Relaxed structures: Pnma NiGe(001) on P-6m2 WC(10-10)

3 cells of NiGe(001) on 7 of WC(10-10), with [1-10] along [2-423]; the film is strained by +4.7% and +0.7% in the plane and −3.2% along its normal. The learned potential PET-MAD placed the film on the substrate, for up to three pairs of terminations. DFT then relaxed up to 6 Å on each side of the interface, with the rest of the substrate held and the rest of the film rigid, and the same atoms of each slab alone.

The interface (35 C, 24 Ge, 24 Ni and 35 W atoms), relaxed in r2SCAN+rVV10:
118
Lattice="2.8329 5.8098 0 -8.4986 2.9049 0 0 0 35.84" pbc="T T F"
W -5.668 2.905 6.829
W -2.835 2.905 6.829
W -0.002 2.905 6.829
W -5.668 5.809 6.829
W -2.835 5.809 6.829
W -0.002 5.809 6.829
W 2.831 5.809 6.829
C -1.42 1.452 7.555
C -7.086 4.357 7.555
C -4.253 4.357 7.555
C -1.42 4.357 7.555
C 1.413 4.357 7.555
C -4.253 7.262 7.555
C -1.42 7.262 7.555
W -2.834 1.452 9.259
W -0.001 1.452 9.259
W -5.667 4.357 9.259
W -2.834 4.357 9.259
W -0.001 4.357 9.259
W -5.667 7.262 9.259
W -2.834 7.262 9.259
C -7.087 2.905 10.116
C -4.254 2.905 10.116
C -1.421 2.905 10.116
C 1.411 2.905 10.116
C -4.254 5.81 10.116
C -1.421 5.81 10.116
C 1.411 5.81 10.116
W 0 0 11.79
W -5.666 2.905 11.79
W -2.833 2.905 11.79
W 0 2.905 11.79
W -5.666 5.81 11.79
W -2.833 5.81 11.79
W 0 5.81 11.79
C -4.249 1.453 12.628
C -1.416 1.453 12.628
C -7.082 4.357 12.628
C -4.249 4.357 12.628
C -1.416 4.357 12.628
C 1.416 4.357 12.628
C -4.249 7.262 12.628
W -0.006 1.446 14.299
W -2.839 1.455 14.302
W -5.673 4.357 14.309
W -2.839 4.357 14.301
W -0.006 4.356 14.306
W -5.674 7.26 14.307
W -2.839 7.264 14.303
C -7.091 2.902 15.143
C -4.259 2.908 15.147
C -1.427 2.907 15.143
C 1.411 2.901 15.145
C -4.262 5.813 15.134
C -1.418 5.811 15.148
C 1.403 5.81 15.15
W -0.023 0.01 16.809
W -5.678 2.914 16.845
W -2.857 2.901 16.81
W -0.01 2.903 16.806
W -5.693 5.795 16.832
W -2.829 5.848 16.789
W -0.018 5.818 16.839
C -1.442 1.464 17.53
C -4.208 4.371 17.523
C 1.345 4.357 17.547
C -4.311 7.248 17.462
C -7.093 4.333 17.554
C -1.409 4.346 17.609
C -1.465 7.264 17.588
Ni 0.058 4.228 19.125
Ge -2.929 4.512 19.138
Ge -0.964 1.815 19.372
Ni -2.134 6.939 19.423
Ge -4.563 7.489 19.369
Ni -7.095 4.074 19.505
Ni 1.999 5.496 20.403
Ni -2.902 2.598 20.481
Ni -4.745 5.456 20.51
Ge -0.367 6.009 20.739
Ge -5.23 3.135 20.787
Ge 1.458 3.189 20.794
Ge -7.888 3.535 21.904
Ge -1.326 3.538 21.859
Ge -3.144 6.428 21.855
Ni -1.807 1.174 22.42
Ni -3.717 4.099 22.459
Ni -5.587 6.991 22.468
Ni 0.548 2.68 23.048
Ni -6.025 2.645 23.07
Ni -1.289 5.548 23.055
Ge -3.645 2.072 23.646
Ge -5.554 4.982 23.659
Ge 1.076 4.987 23.665
Ge -0.895 1.731 24.657
Ge -2.783 4.636 24.657
Ge -4.672 7.541 24.657
Ni -7.014 4.058 25.224
Ni -0.404 4.058 25.224
Ni -2.292 6.963 25.224
Ni -2.733 2.629 25.907
Ni -4.621 5.534 25.907
Ni 1.989 5.534 25.907
Ge -5.095 3.209 26.375
Ge 1.515 3.209 26.375
Ge -0.373 6.114 26.375
Ge -7.897 3.523 27.547
Ge -1.287 3.523 27.547
Ge -3.175 6.428 27.547
Ni -1.746 1.21 27.974
Ni -3.634 4.115 27.974
Ni -5.523 7.02 27.974
Ni -5.9 2.722 28.561
Ni 0.71 2.721 28.561
Ni -1.178 5.626 28.561
Ge -3.659 2.067 29.036
Ge -5.548 4.971 29.036
Ge 1.062 4.971 29.036

The strained slab of Pnma NiGe(001) alone (24 Ge and 24 Ni atoms), relaxed in r2SCAN+rVV10:
48
Lattice="2.8329 5.8098 0 -8.4986 2.9049 0 0 0 23.04" pbc="T T F"
Ge -0.822 1.789 6.5
Ge -5.371 7.384 6.709
Ge -3.169 4.529 6.795
Ni -0.868 4.023 7.245
Ni -3.085 6.885 7.219
Ni -7.3 3.675 7.324
Ni -2.813 2.39 7.705
Ni 1.377 5.696 7.723
Ni -5.088 5.391 7.868
Ge -5.18 3.052 8.066
Ge 1.123 3.112 8.095
Ge -0.961 6.13 8.198
Ge 0.11 0.558 9.362
Ge -1.616 3.445 9.387
Ge -3.634 6.353 9.414
Ni -3.981 4.002 9.847
Ni -5.991 6.954 9.829
Ni -2.206 1.137 9.879
Ni -6.427 2.622 10.493
Ni 0.258 2.589 10.55
Ni -1.68 5.516 10.514
Ge -4.035 2.028 11.103
Ge -5.875 4.923 11.065
Ge 0.703 4.932 11.093
Ge -1.258 1.688 12.098
Ge -3.147 4.593 12.098
Ge -5.035 7.498 12.098
Ni -7.377 4.014 12.665
Ni -0.767 4.014 12.665
Ni -2.656 6.919 12.665
Ni -3.096 2.586 13.348
Ni -4.985 5.49 13.348
Ni 1.625 5.49 13.348
Ge -5.458 3.166 13.816
Ge 1.152 3.166 13.816
Ge -0.737 6.071 13.816
Ge 0.239 0.575 14.987
Ge -1.65 3.48 14.987
Ge -3.538 6.385 14.987
Ni -2.109 1.167 15.415
Ni -3.998 4.072 15.415
Ni -5.886 6.977 15.415
Ni -6.263 2.678 16.001
Ni 0.347 2.678 16.001
Ni -1.542 5.583 16.001
Ge -4.023 2.023 16.477
Ge -5.911 4.928 16.477
Ge 0.699 4.928 16.477
